Relaxed structures from a DFT study of interstitial H near the interface of monoclinic HfO2(001) on amorphous SiO2

They can include metastable forms and reference structures, such as a clean host or a free molecule. Learned potentials proposed many of the starting structures, and made any amorphous part.

A periodic cell (HHf50O178Si39, charge +1), relaxed in HSE06:
268
Lattice="11.4649 0 0 0.1224 11.5557 0 0 0 26.6217" pbc="T T T"
O 10.511 1.835 0.123
O 0.521 4.107 0.08
O 2.871 8.664 0.107
O 7.927 8.814 0.1
O 3.47 11.352 0.118
H 5.601 6.093 0.25
O 1.209 6.776 0.256
O 6.149 4.323 0.351
O 2.795 2.317 0.537
O 9.629 5.312 0.519
O 0.582 9.335 0.52
O 7.459 0.231 0.657
O 5.415 6.921 0.744
Hf 5.689 11.416 0.691
Hf 10 9.025 0.979
Hf 3.28 6.766 1.077
Hf 0.79 2.239 1.242
Hf 7.797 4.48 1.285
Hf 9.136 0.777 1.419
Hf 4.741 3.202 1.427
Hf 0.079 5.575 1.607
Hf 2.411 10.125 1.566
Hf 6.844 8.013 1.711
O 1.2 0.325 1.794
O 8.301 2.663 1.809
O 3.63 4.897 1.793
O 5.825 9.695 1.869
O 10.619 7.359 2.023
O 5.468 1.442 2.382
O 10.127 10.671 2.416
O 7.737 6.164 2.465
O 0.896 3.792 2.564
O 3.282 8.355 2.575
O 10.824 1.742 2.75
O 8.578 8.66 2.714
O 6.312 3.997 2.842
O 1.726 6.283 2.764
O 3.865 10.953 2.802
O 3.546 2.85 3.237
O 10.305 5.11 3.226
O 8.157 0.554 3.299
O 1.256 9.742 3.28
O 5.861 7.563 3.461
Hf 0.215 0.002 3.678
Hf 7.146 2.273 3.715
Hf 2.617 4.601 3.725
Hf 9.486 6.969 3.736
Hf 4.832 9.346 3.771
Hf 3.97 1.048 4.057
Hf 8.665 10.303 4.125
Hf 10.855 3.339 4.186
Hf 6.308 5.673 4.198
Hf 1.76 7.942 4.161
O 1.937 0.786 4.424
O 8.852 3.038 4.514
O 4.317 5.374 4.494
O 6.649 10.02 4.457
O 11.227 7.542 4.574
O 5.862 1.312 5.051
O 1.306 3.632 5.115
O 8.21 5.933 5.12
O 10.546 10.556 5.059
O 3.637 8.254 5.164
O 11.153 1.47 5.347
O 6.604 3.78 5.399
O 2.059 6.074 5.399
O 8.956 8.383 5.369
O 4.38 10.721 5.362
O 3.595 2.046 5.911
O 1.358 8.969 5.927
O 8.277 11.293 5.93
O 10.494 4.386 5.96
O 5.947 6.601 6.044
Hf 1.594 1.735 6.31
Hf 6.278 10.958 6.318
Hf 8.478 4.052 6.369
Hf 3.921 6.353 6.393
Hf 10.847 8.618 6.365
Hf 9.901 0.417 6.737
Hf 5.316 2.752 6.743
Hf 0.768 5.064 6.811
Hf 7.692 7.346 6.811
Hf 3.105 9.655 6.77
O 8.966 2.232 7.141
O 6.712 9.122 7.108
O 2.136 11.442 7.052
O 4.367 4.535 7.153
O 11.315 6.856 7.245
O 6.201 1.041 7.669
O 1.646 3.349 7.722
O 10.875 10.27 7.654
O 8.564 5.651 7.772
O 3.996 7.952 7.772
O 4.781 10.511 7.942
O 0.099 1.282 7.957
O 7.018 3.616 8.005
O 2.442 5.911 8.039
O 9.348 8.188 8.034
O 8.821 0.076 8.525
O 4.276 2.43 8.548
O 2.004 9.297 8.515
O 11.15 4.703 8.621
O 6.66 7.03 8.679
Hf 7.906 1.867 8.923
Hf 1.084 11.11 8.896
Hf 3.319 4.206 8.992
Hf 5.662 8.802 8.96
Hf 10.225 6.508 9.086
Hf 4.694 0.594 9.307
Hf 0.153 2.89 9.394
Hf 9.371 9.823 9.381
Hf 7.093 5.202 9.457
Hf 2.484 7.55 9.475
O 2.699 0.258 9.675
O 7.383 9.534 9.737
O 9.632 2.433 9.877
O 5.089 4.888 9.873
O 0.522 7.094 9.933
O 11.252 10.135 10.211
O 6.58 0.845 10.265
O 2.016 3.182 10.315
O 8.961 5.369 10.395
O 4.424 7.737 10.396
O 7.333 3.289 10.544
O 5.132 10.229 10.524
O 0.46 0.992 10.559
O 2.83 5.604 10.643
O 9.688 7.916 10.729
O 4.31 1.62 11.077
O 2.107 8.826 11.115
O 8.963 10.95 11.144
O 11.246 3.865 11.261
Hf 2.312 1.212 11.547
O 6.711 6.115 11.518
Hf 9.21 3.62 11.604
Hf 4.703 5.919 11.645
Hf 7.054 10.461 11.62
Hf 0.107 8.244 11.725
Hf 6.121 2.199 11.813
Hf 10.749 11.532 11.848
Hf 3.85 9.464 11.915
Hf 1.546 4.593 12.049
O 3.011 11.135 12.346
Hf 8.397 7.031 12.412
O 7.51 8.759 12.382
O 5.002 3.86 12.499
O 1.454 6.866 12.584
O 11.004 9.83 12.714
O 9.627 1.651 12.804
O 7.199 0.672 12.888
O 2.536 2.893 12.86
O 4 7.696 13.001
O 7.607 3.069 13.052
O 9.335 4.948 13.09
O 5.445 10.515 13.096
O 0.685 0.65 13.161
O 10.47 7.069 13.182
O 3.275 5.384 13.281
O 4.773 1.606 13.609
Si 3.991 3.115 13.56
Si 2.709 6.878 13.602
Si 8.241 1.704 13.661
O 0.454 4.773 13.657
Si 10.571 5.58 13.947
Si 5.025 0.059 14.251
O 1.595 9.823 14.275
O 8.049 6.928 14.377
Si 0.817 11.281 14.481
O 3.897 3.53 15.07
O 2.298 7.408 15.072
O 10.774 11.015 15.062
O 3.91 11.065 15.085
O 8.192 1.682 15.28
O 6.13 0.257 15.395
O 10.393 5.381 15.541
Si 1.608 8.801 15.547
O 8.961 9.095 15.562
O 1.499 0.406 15.73
Si 8.209 7.66 15.789
O 11.529 8.646 15.966
Si 10.344 9.767 16.017
Si 6.884 1.391 16.249
Si 2.889 11.129 16.317
O 5.995 2.744 16.448
O 6.756 7.877 16.434
Si 4.604 3.589 16.508
O 2.45 9.599 16.687
O 4.776 5.161 16.811
O 9.002 6.872 16.99
Si 10.235 5.838 17.081
O 3.523 2.97 17.522
O 10.218 10.319 17.511
O 3.397 0.326 17.583
O 0.123 6.565 17.582
O 7.199 0.782 17.708
O 4.556 7.717 17.661
Si 6.061 8.33 17.801
Si 4.178 6.161 17.942
O 6.293 9.915 17.898
O 2.596 6.002 18.107
O 10.006 4.661 18.213
Si 3.063 1.698 18.384
O 1.49 1.719 18.707
Si 7.023 11.093 18.731
Si 1.183 6.365 18.774
Si 10.052 10.587 19.078
O 6.625 7.707 19.202
O 4.92 5.693 19.297
O 10.733 0.374 19.449
O 8.458 10.693 19.383
O 1.317 7.708 19.642
O 3.96 1.738 19.708
Si 10.701 4.371 19.68
O 0.644 5.17 19.719
Si 0.373 1.469 19.855
O 10.74 9.387 19.928
O 5.954 11.415 19.895
O 11.003 2.83 20.008
Si 6.107 6.451 20.072
O 7.341 5.458 20.319
Si 0.717 8.915 20.498
O 1.814 10.118 20.466
Si 4.807 0.801 20.701
O 9.773 4.87 20.911
O 1.172 0.997 21.206
O 5.8 1.741 21.546
Si 8.31 5.026 21.532
O 5.459 6.843 21.517
Si 2.189 11.238 21.585
O 3.792 11.55 21.566
O 5.199 4.221 22.046
O 7.732 3.618 22.149
O 0.535 8.48 22.056
Si 6.236 3.024 22.39
Si 5.03 5.731 22.607
O 8.296 6.215 22.662
O 1.706 10.613 23.028
O 3.557 5.887 23.197
Si 0.741 9.338 23.403
O 6.089 2.496 23.928
O 6.019 5.867 23.884
Si 7.412 6.644 23.956
O 10.775 9.808 23.974
O 7.121 8.203 24.232
O 10.153 0.703 24.349
O 11.252 2.991 24.44
O 1.734 4.682 24.416
O 8.282 10.438 24.512
O 3.573 1.445 24.63
Si 3.239 5.19 24.628
O 1.335 8.413 24.597
O 10.731 5.51 24.769
Si 9.813 10.774 24.81
Si 4.843 2.452 24.927
O 4.172 3.905 24.966
Si 0.344 4.363 25.083
Si 11.11 1.617 25.224
O 8.165 6.079 25.282
Si 7.273 9.431 25.288
O 1.149 1.093 25.696
O 5.947 10.211 25.727
O 3.466 6.175 25.835
Si 9.696 6.23 25.766
Si 2.78 1.118 26.002
O 10.184 7.721 26.028
Si 1.372 8.26 26.19
O 5.268 1.885 26.41
O 9.964 10.766 26.433

A periodic cell (HHf50O178Si39, net moment 1 μB), relaxed in HSE06:
268
Lattice="11.4649 0 0 0.1224 11.5557 0 0 0 26.6217" pbc="T T T"
O 10.51 1.828 0.112
O 0.529 4.085 0.064
O 2.866 8.644 0.108
O 7.934 8.827 0.111
O 3.459 11.32 0.097
O 1.181 6.745 0.22
O 6.156 4.171 0.331
O 2.782 2.287 0.519
O 9.64 5.296 0.525
O 0.582 9.317 0.519
O 7.46 0.257 0.625
Hf 5.692 11.41 0.685
O 5.387 7.039 0.831
Hf 3.439 6.764 0.998
Hf 9.998 9.018 0.982
Hf 0.789 2.233 1.231
Hf 7.767 4.479 1.264
Hf 9.131 0.788 1.409
Hf 4.733 3.182 1.399
Hf 0.112 5.584 1.594
Hf 2.411 10.105 1.565
O 3.545 4.845 1.727
Hf 6.822 8.011 1.698
O 1.198 0.317 1.786
O 8.33 2.679 1.815
O 5.852 9.743 1.895
O 10.626 7.354 2.01
H 5.349 5.99 2.251
O 5.467 1.434 2.369
O 10.135 10.69 2.403
O 7.761 6.175 2.452
O 0.897 3.78 2.554
O 3.292 8.362 2.588
O 10.827 1.744 2.746
O 8.616 8.68 2.72
O 6.327 3.976 2.838
O 1.706 6.283 2.793
O 3.85 10.967 2.795
O 3.553 2.854 3.244
O 10.325 5.12 3.235
O 8.158 0.558 3.286
O 1.248 9.739 3.277
O 5.987 7.67 3.572
Hf 0.214 0.002 3.662
Hf 7.152 2.278 3.706
Hf 2.608 4.605 3.7
Hf 9.482 6.973 3.719
Hf 4.841 9.364 3.766
Hf 3.97 1.052 4.044
Hf 1.768 7.936 4.143
Hf 8.665 10.306 4.109
Hf 10.853 3.35 4.168
Hf 6.287 5.695 4.152
O 1.934 0.794 4.419
O 8.855 3.038 4.517
O 4.299 5.395 4.482
O 6.651 10.092 4.459
O 11.222 7.563 4.568
O 5.858 1.324 5.049
O 1.303 3.638 5.107
O 8.212 5.936 5.114
O 10.545 10.561 5.055
O 3.642 8.257 5.169
O 11.152 1.473 5.345
O 6.6 3.784 5.392
O 2.052 6.083 5.411
O 8.947 8.393 5.372
O 4.374 10.729 5.362
O 3.592 2.047 5.913
O 1.36 8.975 5.925
O 8.284 11.307 5.936
O 10.494 4.389 5.96
O 5.943 6.584 6.055
Hf 1.593 1.742 6.294
Hf 8.471 4.068 6.348
Hf 10.846 8.627 6.346
Hf 6.283 10.975 6.307
Hf 3.921 6.362 6.38
Hf 9.903 0.429 6.722
Hf 5.314 2.762 6.724
Hf 0.765 5.072 6.794
Hf 7.684 7.348 6.783
Hf 3.103 9.66 6.755
O 2.131 11.449 7.048
O 8.965 2.246 7.139
O 4.353 4.536 7.144
O 6.703 9.127 7.097
O 11.309 6.862 7.239
O 6.204 1.059 7.668
O 1.643 3.36 7.718
O 10.873 10.283 7.65
O 8.563 5.663 7.769
O 3.993 7.962 7.774
O 4.781 10.525 7.94
O 0.101 1.294 7.956
O 7.015 3.632 7.998
O 2.441 5.921 8.042
O 9.347 8.198 8.032
O 8.824 0.089 8.526
O 4.276 2.438 8.546
O 2.004 9.306 8.514
O 11.148 4.713 8.621
O 6.66 7.041 8.679
Hf 7.906 1.879 8.906
Hf 5.663 8.811 8.943
Hf 1.083 11.117 8.882
Hf 3.316 4.212 8.977
Hf 10.223 6.519 9.069
Hf 4.697 0.603 9.292
Hf 0.152 2.9 9.379
Hf 7.093 5.213 9.438
Hf 9.373 9.835 9.361
Hf 2.484 7.558 9.459
O 2.7 0.264 9.671
O 7.385 9.545 9.728
O 9.632 2.444 9.875
O 5.088 4.9 9.864
O 0.52 7.108 9.925
O 11.251 10.137 10.207
O 6.581 0.849 10.26
O 2.014 3.186 10.311
O 8.955 5.382 10.397
O 4.421 7.743 10.394
O 7.33 3.297 10.535
O 5.133 10.233 10.518
O 0.459 0.996 10.553
O 2.826 5.606 10.639
O 9.687 7.919 10.732
O 4.311 1.625 11.074
O 2.105 8.835 11.112
O 8.964 10.953 11.142
O 11.246 3.876 11.257
Hf 2.314 1.214 11.532
O 6.709 6.123 11.519
Hf 9.21 3.631 11.589
Hf 4.704 5.928 11.629
Hf 7.056 10.463 11.605
Hf 0.109 8.252 11.713
Hf 6.123 2.204 11.798
Hf 10.749 11.535 11.836
Hf 3.847 9.469 11.902
Hf 1.547 4.596 12.035
O 3.014 11.143 12.347
Hf 8.403 7.035 12.388
O 7.513 8.761 12.375
O 5.003 3.862 12.493
O 1.455 6.874 12.576
O 11.01 9.838 12.713
O 9.628 1.652 12.8
O 7.197 0.676 12.882
O 2.535 2.895 12.851
O 7.608 3.074 13.044
O 3.998 7.709 13
O 9.339 4.948 13.088
O 5.449 10.514 13.089
O 0.683 0.654 13.158
O 10.476 7.072 13.178
O 3.279 5.392 13.274
Si 3.99 3.114 13.546
O 4.773 1.607 13.604
Si 8.241 1.708 13.648
Si 2.709 6.883 13.591
O 0.463 4.78 13.655
Si 10.577 5.582 13.938
Si 5.025 0.059 14.237
O 1.595 9.824 14.272
O 8.064 6.931 14.368
Si 0.816 11.281 14.47
O 3.89 3.524 15.059
O 2.297 7.408 15.067
O 10.776 11.017 15.065
O 3.914 11.063 15.077
O 8.19 1.685 15.27
O 6.128 0.256 15.388
O 10.398 5.376 15.537
Si 1.609 8.8 15.54
O 8.96 9.101 15.567
O 1.5 0.405 15.723
Si 8.22 7.657 15.778
O 11.53 8.646 15.965
Si 10.347 9.769 16.016
Si 6.883 1.391 16.236
Si 2.89 11.128 16.306
O 5.993 2.744 16.441
O 6.765 7.858 16.427
Si 4.6 3.587 16.494
O 2.452 9.598 16.681
O 4.769 5.161 16.789
O 9.021 6.879 16.984
Si 10.247 5.837 17.074
O 3.524 2.969 17.515
O 10.228 10.318 17.513
O 3.399 0.325 17.573
O 0.144 6.554 17.57
O 7.2 0.781 17.696
O 4.568 7.713 17.661
Si 6.077 8.32 17.794
Si 4.192 6.155 17.935
O 6.314 9.905 17.882
O 2.613 6 18.124
O 10.013 4.67 18.216
Si 3.068 1.695 18.376
O 1.495 1.717 18.702
Si 7.028 11.09 18.718
Si 1.193 6.366 18.774
Si 10.058 10.59 19.079
O 6.643 7.7 19.195
O 4.959 5.672 19.27
O 10.737 0.379 19.447
O 8.463 10.7 19.378
O 1.317 7.717 19.63
O 3.968 1.734 19.697
Si 10.705 4.377 19.685
O 0.647 5.179 19.723
Si 0.381 1.47 19.853
O 10.743 9.392 19.933
O 5.948 11.4 19.873
O 11.014 2.834 20
Si 6.128 6.44 20.064
O 7.366 5.456 20.324
Si 0.722 8.919 20.5
O 1.817 10.123 20.458
Si 4.814 0.794 20.689
O 9.783 4.864 20.923
O 1.181 0.999 21.203
O 5.824 1.726 21.521
O 5.457 6.832 21.494
Si 8.318 5.017 21.55
Si 2.195 11.237 21.585
O 3.798 11.547 21.554
O 5.214 4.205 22
O 7.739 3.601 22.148
O 0.551 8.478 22.054
Si 6.239 3.01 22.38
Si 5.03 5.71 22.579
O 8.294 6.197 22.683
O 1.714 10.607 23.021
O 3.545 5.844 23.134
Si 0.746 9.333 23.409
O 6.059 2.481 23.908
O 6.008 5.838 23.859
Si 7.399 6.612 23.985
O 10.776 9.812 23.951
O 10.135 0.697 24.34
O 7.117 8.172 24.252
O 11.251 2.976 24.427
O 1.715 4.68 24.38
O 8.282 10.408 24.499
O 3.538 1.43 24.599
Si 3.223 5.182 24.586
O 1.334 8.414 24.601
O 10.715 5.492 24.764
Si 9.808 10.762 24.804
Si 4.809 2.435 24.908
O 4.143 3.892 24.942
Si 0.337 4.353 25.075
Si 11.104 1.603 25.214
O 8.155 6.034 25.299
Si 7.275 9.412 25.297
O 1.137 1.059 25.674
O 3.452 6.215 25.745
O 5.948 10.197 25.72
Si 9.69 6.211 25.777
Si 2.769 1.087 25.986
O 10.153 7.715 26.015
Si 1.369 8.229 26.198
O 5.219 1.836 26.378
O 9.969 10.757 26.421

A periodic cell (HHf50O178Si39, net moment 1 μB), relaxed in HSE06:
268
Lattice="11.4649 0 0 0.1224 11.5557 0 0 0 26.6217" pbc="T T T"
O 0.525 4.086 0.047
O 10.502 1.835 0.101
O 2.88 8.648 0.086
O 7.941 8.845 0.096
O 3.457 11.33 0.089
O 1.18 6.741 0.201
O 6.153 4.156 0.308
O 2.784 2.305 0.502
O 9.63 5.304 0.516
O 0.592 9.314 0.505
O 7.458 0.268 0.617
Hf 5.691 11.415 0.671
O 5.457 7.019 0.763
Hf 3.546 6.787 0.943
Hf 10 9.024 0.964
Hf 0.789 2.238 1.217
Hf 7.754 4.495 1.246
Hf 9.126 0.799 1.403
Hf 4.723 3.196 1.384
Hf 2.408 10.105 1.547
Hf 0.121 5.594 1.573
Hf 6.824 8.005 1.669
O 1.198 0.321 1.771
O 8.312 2.696 1.811
O 3.609 4.904 1.752
O 5.849 9.74 1.877
O 10.629 7.362 1.995
O 5.464 1.464 2.362
O 10.128 10.699 2.39
O 0.906 3.79 2.535
O 7.746 6.174 2.46
O 3.288 8.362 2.561
O 10.827 1.754 2.73
O 8.618 8.677 2.71
O 6.299 4.028 2.828
O 1.669 6.282 2.811
O 3.855 10.97 2.786
O 3.497 2.842 3.207
O 10.328 5.125 3.221
O 8.149 0.568 3.279
O 1.249 9.743 3.263
O 5.906 7.598 3.49
Hf 0.213 0.007 3.647
Hf 7.154 2.301 3.689
Hf 2.604 4.638 3.681
Hf 9.5 6.979 3.704
Hf 4.84 9.354 3.742
Hf 3.964 1.048 4.04
Hf 1.77 7.941 4.124
Hf 8.667 10.307 4.095
Hf 10.865 3.358 4.151
Hf 6.337 5.706 4.168
O 1.929 0.792 4.405
O 4.321 5.444 4.438
O 6.657 10.043 4.449
O 8.871 3.042 4.501
O 11.229 7.565 4.559
H 4.548 3.489 4.847
O 5.876 1.316 5.029
O 10.548 10.558 5.04
O 1.323 3.633 5.098
O 8.231 5.951 5.114
O 3.644 8.257 5.152
O 11.146 1.471 5.328
O 4.381 10.719 5.34
O 6.658 3.799 5.386
O 2.07 6.077 5.401
O 8.957 8.398 5.365
O 10.514 4.391 5.946
O 1.366 8.965 5.915
O 8.283 11.303 5.919
O 3.59 1.918 5.974
O 5.961 6.595 6.043
Hf 1.58 1.73 6.29
Hf 8.503 4.062 6.348
Hf 10.855 8.624 6.337
Hf 6.282 10.972 6.289
Hf 3.932 6.375 6.366
Hf 9.903 0.421 6.707
Hf 5.317 2.768 6.697
Hf 3.106 9.66 6.74
Hf 0.784 5.069 6.785
Hf 7.705 7.357 6.787
O 2.101 11.423 7.028
O 8.978 2.24 7.13
O 4.354 4.541 7.119
O 6.716 9.131 7.095
O 11.318 6.859 7.23
O 10.875 10.278 7.641
O 6.214 1.052 7.651
O 1.652 3.354 7.708
O 8.576 5.662 7.765
O 4.004 7.962 7.758
O 0.102 1.291 7.944
O 4.782 10.525 7.922
O 7.025 3.631 7.985
O 2.45 5.922 8.031
O 9.356 8.194 8.027
O 8.827 0.085 8.513
O 4.303 2.454 8.54
O 2.013 9.301 8.506
O 11.157 4.709 8.61
O 6.669 7.041 8.671
Hf 7.907 1.875 8.893
Hf 5.669 8.813 8.932
Hf 1.087 11.11 8.87
Hf 3.325 4.211 8.966
Hf 10.234 6.514 9.062
Hf 4.705 0.608 9.271
Hf 0.158 2.896 9.369
Hf 7.101 5.21 9.427
Hf 9.378 9.835 9.353
Hf 2.491 7.554 9.45
O 2.705 0.274 9.643
O 7.392 9.54 9.722
O 5.095 4.906 9.849
O 9.636 2.442 9.863
O 0.529 7.101 9.919
O 6.588 0.846 10.247
O 11.256 10.133 10.197
O 2.021 3.186 10.298
O 8.963 5.379 10.388
O 4.427 7.743 10.383
O 0.465 0.993 10.542
O 7.335 3.295 10.523
O 5.138 10.234 10.503
O 2.835 5.604 10.629
O 9.694 7.914 10.725
O 4.318 1.622 11.058
O 2.111 8.831 11.103
O 8.97 10.951 11.132
O 11.252 3.872 11.246
Hf 2.322 1.214 11.514
O 6.716 6.12 11.509
Hf 9.215 3.627 11.578
Hf 4.711 5.927 11.619
Hf 7.061 10.46 11.595
Hf 0.115 8.248 11.706
Hf 6.128 2.201 11.785
Hf 10.756 11.533 11.827
Hf 3.855 9.466 11.889
Hf 1.553 4.595 12.025
O 3.016 11.139 12.323
Hf 8.41 7.033 12.379
O 7.52 8.759 12.367
O 5.008 3.861 12.479
O 1.462 6.87 12.568
O 11.016 9.835 12.704
O 9.634 1.649 12.789
O 2.541 2.893 12.837
O 7.202 0.673 12.871
O 7.613 3.071 13.031
O 4.006 7.705 12.988
O 0.689 0.653 13.148
O 9.346 4.944 13.078
O 5.452 10.512 13.077
O 10.483 7.068 13.17
O 3.287 5.388 13.265
Si 3.995 3.113 13.533
O 4.78 1.606 13.588
Si 8.246 1.705 13.636
O 0.469 4.776 13.645
Si 2.717 6.881 13.582
Si 10.583 5.578 13.929
Si 5.031 0.059 14.225
O 1.602 9.825 14.262
O 8.073 6.928 14.358
Si 0.822 11.281 14.461
O 3.893 3.517 15.047
O 2.307 7.408 15.057
O 10.782 11.016 15.054
O 3.917 11.068 15.064
O 8.194 1.683 15.259
O 6.132 0.255 15.376
O 10.405 5.372 15.528
Si 1.618 8.801 15.53
O 8.97 9.099 15.557
O 1.504 0.405 15.714
Si 8.229 7.655 15.768
O 11.54 8.647 15.957
Si 10.355 9.768 16.007
Si 6.887 1.391 16.224
Si 2.896 11.13 16.295
O 5.997 2.744 16.428
O 6.773 7.857 16.414
Si 4.604 3.586 16.481
O 2.462 9.6 16.67
O 4.771 5.162 16.77
O 9.028 6.877 16.974
Si 10.255 5.835 17.066
O 3.53 2.972 17.506
O 10.235 10.319 17.503
O 3.405 0.328 17.561
O 0.152 6.552 17.56
O 4.576 7.712 17.649
O 7.204 0.781 17.685
Si 6.085 8.319 17.781
Si 4.199 6.154 17.921
O 6.321 9.904 17.87
O 2.621 6 18.116
O 10.019 4.671 18.211
Si 3.075 1.697 18.366
O 1.503 1.719 18.694
Si 7.034 11.089 18.706
Si 1.2 6.367 18.765
Si 10.065 10.592 19.068
O 4.973 5.666 19.25
O 6.653 7.697 19.179
O 10.744 0.382 19.437
O 8.469 10.701 19.366
O 1.323 7.719 19.619
O 3.976 1.735 19.687
Si 10.712 4.379 19.68
O 0.654 5.181 19.716
Si 0.388 1.472 19.845
O 10.749 9.395 19.923
O 5.953 11.399 19.862
O 11.021 2.836 19.994
Si 6.138 6.437 20.047
O 7.375 5.454 20.313
O 1.823 10.124 20.448
Si 0.728 8.92 20.491
Si 4.822 0.793 20.679
O 9.79 4.867 20.918
O 1.188 0.999 21.194
O 5.833 1.723 21.51
Si 8.324 5.018 21.543
O 5.461 6.831 21.474
O 3.805 11.548 21.544
Si 2.202 11.237 21.576
O 5.226 4.204 21.983
O 0.556 8.479 22.043
O 7.748 3.6 22.14
Si 6.248 3.009 22.368
Si 5.031 5.709 22.557
O 8.291 6.198 22.676
O 1.722 10.607 23.012
O 3.54 5.832 23.099
Si 0.752 9.333 23.4
O 5.999 5.849 23.844
O 6.061 2.482 23.897
O 10.782 9.814 23.941
Si 7.393 6.617 23.975
O 7.117 8.179 24.24
O 10.14 0.7 24.326
O 11.242 2.982 24.412
O 1.706 4.683 24.358
O 8.287 10.415 24.483
O 3.534 1.432 24.582
Si 3.216 5.178 24.553
O 1.339 8.412 24.59
O 10.706 5.496 24.752
Si 9.813 10.766 24.791
Si 4.807 2.435 24.892
O 4.137 3.891 24.92
Si 0.331 4.357 25.06
Si 11.1 1.61 25.203
O 8.145 6.037 25.29
Si 7.279 9.421 25.283
O 1.135 1.075 25.669
O 3.451 6.219 25.705
O 5.952 10.209 25.706
Si 9.682 6.215 25.766
Si 2.77 1.098 25.974
O 10.144 7.719 26.003
Si 1.383 8.221 26.187
O 5.21 1.835 26.363
O 9.975 10.763 26.408
